Relaxed structures: Pbcn V2C(010) on P-4m2 InGaSb2(100) [zincblende (110)]

4 cells of V2C(010) on 3 of InGaSb2(100), with [100] along [010]; the film is strained by −1.3% and −4.1% in the plane and +2.0% along its normal. The learned potential PET-MAD placed the film on the substrate, for up to three pairs of terminations. DFT then relaxed up to 6 Å on each side of the interface, with the rest of the substrate held and the rest of the film rigid, and the same atoms of each slab alone.

The interface (40 C, 15 Ga, 15 In, 30 Sb and 80 V atoms), relaxed in r2SCAN+rVV10:
180
Lattice="4.4447 0 0 0 19.1647 0 0 0 48" pbc="T T F"
Sb 2.215 4.46 6.634
Sb 2.215 10.848 6.634
Sb 2.215 17.236 6.634
In 4.438 5.939 7.385
In 4.438 12.327 7.385
In 4.438 18.715 7.385
Ga 2.228 3.246 9.016
Ga 2.228 9.634 9.016
Ga 2.228 16.023 9.016
Sb 0.003 1.752 9.076
Sb 0.003 8.14 9.076
Sb 0.003 14.528 9.076
In 0 0 11.294
Sb 2.222 4.681 11.294
In 0 6.388 11.294
Sb 2.222 11.069 11.294
In 0 12.776 11.294
Sb 2.222 17.457 11.294
Sb 0 1.708 13.516
Ga 2.222 3.194 13.516
Sb 0 8.096 13.516
Ga 2.222 9.582 13.516
Sb 0 14.484 13.516
Ga 2.222 15.971 13.516
In 0 0 15.738
Sb 2.222 4.681 15.738
In 0 6.388 15.738
Sb 2.222 11.069 15.738
In 0 12.776 15.738
Sb 2.222 17.457 15.738
Sb 0 1.708 17.961
Ga 2.222 3.194 17.961
Sb 0 8.096 17.961
Ga 2.222 9.582 17.961
Sb 0 14.484 17.961
Ga 2.222 15.971 17.961
In 0 0 20.183
Sb 2.222 4.681 20.183
In 0 6.388 20.183
Sb 2.222 11.069 20.183
In 0 12.776 20.183
Sb 2.222 17.457 20.183
Sb 0.088 8.284 22.225
Ga 2.152 2.995 22.253
Ga 2.309 9.676 22.391
Ga 2.179 15.872 22.427
Sb 4.348 1.56 22.503
Sb 4.431 14.34 22.639
In 0.229 6.254 24
Sb 2.438 4.669 24.281
Sb 2.55 11.022 24.635
Sb 1.696 17.433 24.677
In 3.93 0.025 24.943
In 0.365 12.716 25.159
Sb 2.744 14.518 26.505
Sb 0.434 2.209 26.672
Sb 0.237 7.204 26.66
Ga 0.245 16.671 26.831
Ga 2.645 4.832 26.918
Ga 2.495 9.71 26.899
C 1.435 5.955 28.14
V 0.422 13.953 28.146
C 1.472 15.576 28.121
C 1.538 1.112 28.228
C 1.368 10.812 28.166
V 2.571 17.175 28.204
V 0.314 4.398 28.341
V 2.553 7.531 28.297
V 2.616 12.31 28.275
V 0.301 18.78 28.334
V 2.626 2.699 28.358
V 0.278 9.244 28.374
V 2.682 14.748 29.533
V 2.658 0.309 29.635
V 0.29 1.993 29.629
V 2.637 5.15 29.645
V 0.283 6.786 29.626
V 2.634 9.954 29.627
V 0.282 11.637 29.596
C 1.5 13.178 29.622
V 0.293 16.357 29.594
C 1.472 3.562 29.704
C 1.45 8.375 29.701
C 1.455 17.927 29.67
C 3.685 5.977 31.144
C 3.683 10.778 31.141
C 3.689 15.537 31.108
C 3.699 1.169 31.159
V 2.536 2.744 31.213
V 0.411 4.394 31.203
V 2.512 7.557 31.203
V 0.392 9.202 31.209
V 2.528 12.35 31.189
V 0.442 13.977 31.162
V 2.514 17.11 31.182
V 0.41 18.756 31.211
V 0.415 11.594 32.54
V 2.531 14.731 32.533
V 0.407 16.358 32.535
V 2.524 0.343 32.554
V 0.413 1.999 32.56
C 3.693 3.573 32.617
V 2.526 5.148 32.554
V 0.404 6.796 32.554
C 3.685 8.372 32.616
V 2.523 9.947 32.555
C 3.698 13.165 32.597
C 3.686 17.931 32.606
C 1.467 1.178 34.083
V 2.633 2.734 34.125
V 0.303 4.412 34.126
C 1.467 5.969 34.083
V 2.633 7.525 34.125
V 0.303 9.203 34.126
C 1.467 10.76 34.083
V 2.633 12.316 34.125
V 0.303 13.994 34.126
C 1.467 15.551 34.083
V 2.633 17.108 34.125
V 0.303 18.785 34.126
V 2.635 0.337 35.492
V 0.304 2.016 35.49
C 1.467 3.574 35.535
V 2.635 5.128 35.492
V 0.304 6.807 35.49
C 1.467 8.365 35.535
V 2.635 9.919 35.492
V 0.304 11.598 35.49
C 1.467 13.156 35.535
V 2.635 14.71 35.492
V 0.304 16.39 35.49
C 1.467 17.947 35.535
C 3.691 1.177 36.993
V 2.535 2.739 37.041
V 0.4 4.406 37.039
C 3.691 5.968 36.993
V 2.535 7.53 37.041
V 0.4 9.197 37.039
C 3.691 10.759 36.993
V 2.535 12.321 37.041
V 0.4 13.988 37.039
C 3.691 15.55 36.993
V 2.535 17.112 37.041
V 0.4 18.779 37.039
V 2.527 0.336 38.4
V 0.41 2.017 38.398
C 3.692 3.572 38.446
V 2.527 5.127 38.4
V 0.41 6.808 38.398
C 3.692 8.363 38.446
V 2.527 9.918 38.4
V 0.41 11.599 38.398
C 3.692 13.154 38.446
V 2.527 14.71 38.4
V 0.41 16.39 38.398
C 3.692 17.945 38.446
C 1.468 1.175 39.896
C 1.468 5.966 39.896
C 1.468 10.757 39.896
C 1.468 15.549 39.896
V 2.68 2.717 39.986
V 0.259 4.424 39.987
V 2.68 7.508 39.986
V 0.259 9.215 39.987
V 2.68 12.299 39.986
V 0.259 14.006 39.987
V 2.68 17.09 39.986
V 0.259 18.798 39.987
V 2.573 0.309 41.257
V 0.363 2.042 41.251
V 2.573 5.101 41.257
V 0.363 6.833 41.251
V 2.573 9.892 41.257
V 0.363 11.624 41.251
V 2.573 14.683 41.257
V 0.363 16.416 41.251
C 1.473 3.569 41.395
C 1.473 8.36 41.395
C 1.473 13.151 41.395
C 1.473 17.943 41.395

The strained slab of Pbcn V2C(010) alone (40 C and 80 V atoms), relaxed in r2SCAN+rVV10:
120
Lattice="4.4447 0 0 0 19.1647 0 0 0 26.88" pbc="T T F"
C 1.464 1.17 6.885
V 2.522 2.741 6.917
V 0.406 4.389 6.917
C 1.465 5.961 6.885
V 2.523 7.533 6.917
V 0.406 9.18 6.917
C 1.464 10.752 6.885
V 2.522 12.324 6.917
V 0.406 13.971 6.917
C 1.465 15.543 6.885
V 2.523 17.115 6.917
V 0.406 18.762 6.917
V 2.681 0.309 8.213
V 0.247 2.03 8.213
V 2.681 5.1 8.213
V 0.248 6.821 8.213
V 2.681 9.892 8.213
V 0.247 11.613 8.213
V 2.681 14.683 8.213
V 0.248 16.404 8.213
C 1.464 3.565 8.326
C 1.464 8.357 8.326
C 1.464 13.148 8.326
C 1.464 17.939 8.326
C 3.686 1.17 9.768
V 2.526 2.744 9.825
V 0.402 4.386 9.825
C 3.687 5.961 9.768
V 2.526 7.535 9.825
V 0.402 9.177 9.825
C 3.686 10.752 9.768
V 2.526 12.327 9.825
V 0.402 13.968 9.825
C 3.687 15.543 9.768
V 2.526 17.118 9.825
V 0.402 18.76 9.825
V 2.522 0.35 11.174
V 0.406 1.989 11.174
C 3.687 3.565 11.241
V 2.523 5.141 11.174
V 0.406 6.78 11.173
C 3.687 8.356 11.241
V 2.522 9.933 11.174
V 0.406 11.571 11.174
C 3.687 13.148 11.241
V 2.523 14.724 11.174
V 0.406 16.363 11.173
C 3.687 17.939 11.241
C 1.464 1.169 12.712
C 1.464 5.961 12.712
C 1.464 10.752 12.712
C 1.464 15.543 12.712
V 2.629 2.726 12.755
V 0.3 4.404 12.756
V 2.629 7.517 12.755
V 0.3 9.195 12.756
V 2.629 12.308 12.755
V 0.3 13.986 12.756
V 2.629 17.099 12.755
V 0.3 18.777 12.756
V 2.632 0.328 14.122
V 0.3 2.008 14.12
V 2.632 5.12 14.122
V 0.3 6.799 14.12
V 2.632 9.911 14.122
V 0.3 11.59 14.12
V 2.632 14.702 14.122
V 0.3 16.381 14.12
C 1.464 3.566 14.165
C 1.464 8.357 14.165
C 1.464 13.148 14.165
C 1.464 17.939 14.165
C 3.688 1.169 15.622
C 3.688 5.96 15.622
C 3.688 10.751 15.622
C 3.688 15.542 15.622
V 2.531 2.731 15.67
V 0.397 4.398 15.668
V 2.531 7.522 15.67
V 0.397 9.189 15.668
V 2.531 12.313 15.67
V 0.397 13.98 15.668
V 2.531 17.104 15.67
V 0.397 18.771 15.668
V 2.523 0.328 17.03
V 0.407 2.009 17.027
V 2.523 5.119 17.03
V 0.407 6.8 17.027
V 2.523 9.91 17.03
V 0.407 11.591 17.027
V 2.523 14.702 17.03
V 0.407 16.382 17.027
C 3.688 3.564 17.076
C 3.688 8.355 17.076
C 3.688 13.146 17.076
C 3.688 17.937 17.076
C 1.465 1.167 18.526
C 1.465 5.958 18.526
C 1.465 10.749 18.526
C 1.465 15.54 18.526
V 2.676 2.709 18.615
V 0.255 4.416 18.617
V 2.676 7.5 18.615
V 0.255 9.207 18.617
V 2.676 12.291 18.615
V 0.255 13.998 18.617
V 2.676 17.082 18.615
V 0.255 18.79 18.617
V 2.57 0.301 19.887
V 0.359 2.034 19.881
V 2.57 5.093 19.887
V 0.359 6.825 19.881
V 2.57 9.884 19.887
V 0.359 11.616 19.881
V 2.57 14.675 19.887
V 0.359 16.407 19.881
C 1.469 3.561 20.024
C 1.469 8.352 20.024
C 1.469 13.143 20.024
C 1.469 17.934 20.024

The interface (40 C, 15 Ga, 15 In, 30 Sb and 80 V atoms), relaxed in r2SCAN+rVV10:
180
Lattice="4.4447 0 0 0 19.1647 0 0 0 48" pbc="T T F"
Sb 2.215 4.46 6.566
Sb 2.215 10.848 6.566
Sb 2.215 17.236 6.566
In 4.438 5.939 7.316
In 4.438 12.327 7.316
In 4.438 18.715 7.316
Ga 2.228 3.246 8.948
Ga 2.228 9.634 8.948
Ga 2.228 16.023 8.948
Sb 0.003 1.752 9.008
Sb 0.003 8.14 9.008
Sb 0.003 14.528 9.008
In 0 0 11.226
Sb 2.222 4.681 11.226
In 0 6.388 11.226
Sb 2.222 11.069 11.226
In 0 12.776 11.226
Sb 2.222 17.457 11.226
Sb 0 1.708 13.448
Ga 2.222 3.194 13.448
Sb 0 8.096 13.448
Ga 2.222 9.582 13.448
Sb 0 14.484 13.448
Ga 2.222 15.971 13.448
In 0 0 15.67
Sb 2.222 4.681 15.67
In 0 6.388 15.67
Sb 2.222 11.069 15.67
In 0 12.776 15.67
Sb 2.222 17.457 15.67
Sb 0 1.708 17.893
Ga 2.222 3.194 17.893
Sb 0 8.096 17.893
Ga 2.222 9.582 17.893
Sb 0 14.484 17.893
Ga 2.222 15.971 17.893
In 0 0 20.115
Sb 2.222 4.681 20.115
In 0 6.388 20.115
Sb 2.222 11.069 20.115
In 0 12.776 20.115
Sb 2.222 17.457 20.115
Ga 2.287 9.435 22.228
Sb 4.408 14.608 22.183
Ga 2.193 15.992 22.287
Sb 4.438 1.712 22.381
Sb 0.083 7.989 22.392
Ga 2.245 3.243 22.451
In 4.237 12.624 24.017
Sb 2.032 11.027 24.318
Sb 2.033 17.296 24.547
In 4.227 19.035 24.522
In 0.333 6.364 24.711
Sb 2.587 4.615 24.892
Sb 1.456 1.313 26.325
Sb 4.379 13.5 26.705
Sb 4.204 8.424 26.751
Ga 2.031 16.171 26.947
Ga 4.425 3.576 27.017
Ga 1.778 11.251 26.985
V 3.909 1.061 28.206
V 2.14 4.428 28.215
C 2.931 7.364 28.191
C 3.094 12.31 28.166
C 3.219 17.266 28.165
C 3.029 2.75 28.271
V 4.114 5.852 28.347
V 4.083 10.658 28.324
V 2.092 13.976 28.309
V 2.003 9.056 28.366
V 4.164 15.584 28.38
V 1.987 18.745 28.381
C 0.74 0.378 29.674
C 0.89 5.104 29.703
C 0.834 9.909 29.744
C 0.889 14.719 29.74
V 1.932 1.961 29.763
V 4.136 3.535 29.822
V 2.011 6.696 29.817
V 4.136 8.309 29.767
V 1.99 11.5 29.789
V 4.174 13.126 29.766
V 2.011 16.327 29.79
V 4.103 17.917 29.822
V 4.073 1.171 31.123
V 2.027 4.293 31.135
V 2.002 9.09 31.145
V 4.12 10.739 31.134
V 2.037 13.887 31.13
V 1.948 18.732 31.141
C 0.829 2.731 31.232
V 4.145 5.933 31.157
C 0.836 7.516 31.22
C 0.854 12.314 31.206
V 4.162 15.524 31.151
C 0.854 17.118 31.221
C 3.048 0.342 32.669
V 1.883 1.913 32.728
V 4.233 3.561 32.735
C 3.066 5.124 32.675
V 1.904 6.687 32.727
V 4.228 8.349 32.722
C 3.067 9.917 32.673
V 1.901 11.483 32.72
V 4.239 13.137 32.718
C 3.073 14.708 32.673
V 1.91 16.278 32.719
V 4.216 17.942 32.721
V 4.229 1.176 34.084
C 3.065 2.731 34.128
V 1.9 4.288 34.086
V 4.229 5.967 34.084
C 3.065 7.522 34.128
V 1.9 9.08 34.086
V 4.229 10.759 34.084
C 3.065 12.314 34.128
V 1.9 13.871 34.086
V 4.229 15.55 34.084
C 3.065 17.105 34.128
V 1.9 18.662 34.086
C 0.842 0.336 35.603
V 2.007 1.893 35.645
V 4.122 3.571 35.646
C 0.842 5.128 35.603
V 2.007 6.684 35.645
V 4.122 8.362 35.646
C 0.842 9.919 35.603
V 2.007 11.475 35.645
V 4.122 13.153 35.646
C 0.842 14.71 35.603
V 2.007 16.266 35.645
V 4.122 17.944 35.646
V 4.135 1.17 37.003
V 1.996 4.292 37.004
V 4.135 5.961 37.003
V 1.996 9.083 37.004
V 4.135 10.752 37.003
V 1.996 13.874 37.004
V 4.135 15.543 37.003
V 1.996 18.665 37.004
C 0.843 2.731 37.055
C 0.843 7.522 37.055
C 0.843 12.313 37.055
C 0.843 17.104 37.055
C 3.064 0.334 38.497
C 3.064 5.125 38.497
C 3.064 9.917 38.497
C 3.064 14.708 38.497
V 1.921 1.899 38.553
V 4.208 3.561 38.553
V 1.921 6.691 38.553
V 4.208 8.352 38.553
V 1.921 11.482 38.553
V 4.208 13.144 38.553
V 1.921 16.273 38.553
V 4.208 17.935 38.553
V 4.215 1.148 39.94
V 1.915 4.311 39.944
V 4.215 5.939 39.94
V 1.915 9.102 39.944
V 4.215 10.73 39.94
V 1.915 13.894 39.944
V 4.215 15.521 39.94
V 1.915 18.685 39.944
C 3.066 2.729 40.005
C 3.066 7.521 40.005
C 3.066 12.312 40.005
C 3.066 17.103 40.005
V 1.794 1.934 41.314
V 4.339 3.526 41.314
V 1.794 6.725 41.314
V 4.339 8.317 41.314
V 1.794 11.517 41.314
V 4.339 13.108 41.314
V 1.794 16.308 41.314
V 4.339 17.899 41.314
C 0.843 0.335 41.506
C 0.843 5.126 41.506
C 0.843 9.917 41.506
C 0.843 14.708 41.506

The strained slab of Pbcn V2C(010) alone (40 C and 80 V atoms), relaxed in r2SCAN+rVV10:
120
Lattice="4.4447 0 0 0 19.1647 0 0 0 26.88" pbc="T T F"
C 3.958 18.071 6.584
C 3.111 2.537 6.92
C 3.01 12.379 6.944
C 3.07 7.49 6.962
V 4.078 0.874 7.072
V 2.145 4.138 7.082
V 4.038 5.904 7.138
V 2.094 9.069 7.132
V 4.001 10.801 7.13
V 2.088 14.005 7.123
V 4.073 16.145 7.133
V 1.88 18.203 7.089
C 0.773 14.832 8.329
C 0.909 0.241 8.439
C 0.883 5.046 8.372
C 0.826 9.924 8.403
V 2.043 1.796 8.495
V 4.157 3.443 8.478
V 2.013 6.657 8.515
V 4.133 8.317 8.522
V 1.97 11.538 8.489
V 4.115 13.225 8.461
V 2.002 16.338 8.618
V 4.079 17.89 8.698
V 2.029 4.261 9.85
V 4.164 1.107 9.891
C 0.887 2.677 9.924
V 4.175 5.873 9.867
C 0.851 7.491 9.941
V 1.98 9.104 9.87
V 4.12 10.743 9.86
C 0.809 12.343 9.916
V 1.946 13.939 9.858
V 4.152 15.476 9.915
C 0.836 17.079 10.048
V 1.964 18.674 9.951
C 3.076 0.322 11.42
V 4.251 3.521 11.45
C 3.081 5.093 11.399
V 1.916 6.666 11.447
V 4.227 8.332 11.449
C 3.061 9.907 11.401
V 1.891 11.48 11.443
C 3.05 14.684 11.408
V 1.917 1.891 11.467
V 4.214 13.118 11.454
V 1.897 16.255 11.501
V 4.233 17.918 11.518
V 4.232 1.155 12.824
V 1.903 4.267 12.827
V 4.232 5.946 12.824
V 1.903 9.059 12.827
V 4.232 10.738 12.824
V 1.903 13.85 12.827
V 4.232 15.529 12.824
V 1.903 18.641 12.827
C 3.068 2.71 12.868
C 3.068 7.501 12.868
C 3.068 12.293 12.868
C 3.068 17.084 12.868
C 0.845 0.315 14.343
C 0.845 5.106 14.343
C 0.845 9.898 14.343
C 0.845 14.689 14.343
V 2.011 1.872 14.386
V 4.126 3.55 14.387
V 2.011 6.663 14.386
V 4.126 8.341 14.387
V 2.011 11.454 14.386
V 4.126 13.132 14.387
V 2.011 16.245 14.386
V 4.126 17.923 14.387
V 4.138 1.149 15.744
V 1.999 4.271 15.744
V 4.138 5.94 15.744
V 1.999 9.062 15.744
V 4.138 10.731 15.744
V 1.999 13.853 15.744
V 4.138 15.522 15.744
V 1.999 18.644 15.744
C 0.846 2.71 15.796
C 0.846 7.501 15.796
C 0.846 12.292 15.796
C 0.846 17.083 15.796
C 3.068 0.313 17.238
C 3.068 5.104 17.238
C 3.068 9.896 17.238
C 3.068 14.687 17.238
V 1.925 1.878 17.294
V 4.211 3.54 17.293
V 1.925 6.67 17.294
V 4.211 8.332 17.293
V 1.925 11.461 17.294
V 4.211 13.123 17.293
V 1.925 16.252 17.294
V 4.211 17.914 17.293
V 4.218 1.127 18.68
C 3.069 2.708 18.745
V 1.919 4.29 18.685
V 4.218 5.918 18.68
C 3.069 7.5 18.745
V 1.919 9.081 18.685
V 4.218 10.709 18.68
C 3.069 12.291 18.745
V 1.919 13.873 18.685
V 4.218 15.5 18.68
C 3.069 17.082 18.745
V 1.919 18.664 18.685
V 1.798 1.913 20.055
V 4.342 3.505 20.054
V 1.798 6.704 20.055
V 4.342 8.296 20.054
V 1.798 11.496 20.055
V 4.342 13.087 20.054
V 1.798 16.287 20.055
V 4.342 17.878 20.054
C 0.847 0.314 20.247
C 0.847 5.105 20.247
C 0.847 9.896 20.247
C 0.847 14.687 20.247

The interface (40 C, 15 Ga, 15 In, 30 Sb and 80 V atoms), relaxed in r2SCAN+rVV10:
180
Lattice="4.4447 0 0 0 19.1647 0 0 0 50.4" pbc="T T F"
Sb 4.442 1.559 7.516
Sb 4.442 7.947 7.516
Sb 4.442 14.336 7.516
Ga 2.219 2.757 8.376
Ga 2.219 9.146 8.376
Ga 2.219 15.534 8.376
In 0.003 0.08 9.948
In 0.003 6.468 9.948
In 0.003 12.856 9.948
Sb 2.222 4.736 10.109
Sb 2.222 11.124 10.109
Sb 2.222 17.512 10.109
Sb 0 1.708 12.276
Ga 2.222 3.194 12.276
Sb 0 8.096 12.276
Ga 2.222 9.582 12.276
Sb 0 14.484 12.276
Ga 2.222 15.971 12.276
In 0 0 14.499
Sb 2.222 4.681 14.499
In 0 6.388 14.499
Sb 2.222 11.069 14.499
In 0 12.776 14.499
Sb 2.222 17.457 14.499
Sb 0 1.708 16.721
Ga 2.222 3.194 16.721
Sb 0 8.096 16.721
Ga 2.222 9.582 16.721
Sb 0 14.484 16.721
Ga 2.222 15.971 16.721
In 0 0 18.943
Sb 2.222 4.681 18.943
In 0 6.388 18.943
Sb 2.222 11.069 18.943
In 0 12.776 18.943
Sb 2.222 17.457 18.943
Sb 0 1.708 21.166
Ga 2.222 3.194 21.166
Sb 0 8.096 21.166
Ga 2.222 9.582 21.166
Sb 0 14.484 21.166
Ga 2.222 15.971 21.166
Sb 2.242 4.724 23.244
In 0.01 6.341 23.289
Sb 2.177 11.178 23.343
In 0.06 19.062 23.361
In 4.416 12.918 23.549
Sb 2.278 17.349 23.482
Ga 2.304 3.179 25.327
Sb 4.1 8.083 25.378
Ga 1.872 9.55 25.398
Sb 0.087 1.725 25.514
Ga 2.422 15.956 25.857
Sb 0.131 14.339 26.083
Sb 2.128 4.602 27.57
In 0.039 6.521 27.617
Sb 1.255 10.384 27.833
In 2.885 12.904 28.081
In 0.933 1.409 28.153
Sb 3.024 17.666 28.162
C 4.083 2.358 29.741
C 4.199 7.159 29.726
V 3.254 10.356 29.705
C 4.219 16.629 29.714
V 0.862 3.862 29.846
C 4.257 11.964 29.783
V 0.844 18.228 29.809
V 3.033 0.758 29.851
V 2.998 5.626 29.914
V 0.967 8.654 29.884
V 0.858 13.546 29.865
V 3.002 15.139 29.879
V 0.918 1.492 31.14
V 0.985 11.105 31.143
V 2.989 3.175 31.167
C 4.177 4.733 31.212
V 0.936 6.286 31.185
V 3.039 7.99 31.178
C 4.251 9.539 31.205
V 2.996 12.74 31.152
C 4.155 14.322 31.248
V 0.912 15.877 31.174
V 2.987 17.525 31.151
C 4.185 19.087 31.211
V 3.121 0.756 32.732
C 1.945 2.326 32.687
V 0.79 3.909 32.75
C 1.987 7.133 32.7
V 3.173 10.344 32.73
C 1.987 11.911 32.696
V 0.798 13.484 32.747
C 1.965 16.715 32.697
V 0.792 18.28 32.745
V 3.138 5.551 32.762
V 0.83 8.709 32.752
V 3.123 15.141 32.764
V 0.795 1.506 34.095
V 3.122 3.145 34.098
V 0.815 6.31 34.104
V 3.148 7.953 34.1
V 0.819 11.097 34.098
V 3.139 12.738 34.097
V 0.8 15.884 34.104
V 3.135 17.535 34.102
C 1.966 4.727 34.163
C 1.988 9.527 34.16
C 1.964 14.309 34.166
C 1.966 19.104 34.16
C 4.193 2.334 35.636
C 4.193 7.125 35.636
C 4.193 11.916 35.636
C 4.193 16.707 35.636
V 3.029 0.777 35.68
V 0.914 3.89 35.679
V 3.029 5.568 35.68
V 0.914 8.681 35.679
V 3.029 10.359 35.68
V 0.914 13.473 35.679
V 3.029 15.15 35.68
V 0.914 18.264 35.679
V 0.916 1.493 37.046
V 3.03 3.172 37.044
V 0.916 6.284 37.046
V 3.03 7.964 37.044
V 0.916 11.075 37.046
V 3.03 12.755 37.044
V 0.916 15.866 37.046
V 3.03 17.546 37.044
C 4.193 4.73 37.089
C 4.193 9.521 37.089
C 4.193 14.312 37.089
C 4.193 19.103 37.089
C 1.972 2.333 38.547
C 1.972 7.124 38.547
C 1.972 11.915 38.547
C 1.972 16.707 38.547
V 3.126 0.771 38.593
V 0.816 3.895 38.594
V 3.126 5.562 38.593
V 0.816 8.686 38.594
V 3.126 10.353 38.593
V 0.816 13.477 38.594
V 3.126 15.145 38.593
V 0.816 18.268 38.594
V 0.808 1.492 39.954
V 3.136 3.173 39.952
C 1.973 4.728 40
V 0.808 6.284 39.954
V 3.136 7.964 39.952
C 1.973 9.519 40
V 0.808 11.075 39.954
V 3.136 12.755 39.952
C 1.973 14.31 40
V 0.808 15.866 39.954
V 3.136 17.546 39.952
C 1.973 19.101 40
C 4.194 2.331 41.45
C 4.194 7.122 41.45
C 4.194 11.914 41.45
C 4.194 16.705 41.45
V 2.985 0.789 41.541
V 0.961 3.873 41.539
V 2.985 5.58 41.541
V 0.961 8.664 41.539
V 2.985 10.371 41.541
V 0.961 13.455 41.539
V 2.985 15.163 41.541
V 0.961 18.246 41.539
V 0.854 1.466 42.811
V 3.089 3.198 42.805
V 0.854 6.257 42.811
V 3.089 7.989 42.805
V 0.854 11.048 42.811
V 3.089 12.781 42.805
V 0.854 15.839 42.811
V 3.089 17.572 42.805
C 4.198 4.725 42.949
C 4.198 9.517 42.949
C 4.198 14.308 42.949
C 4.198 19.099 42.949
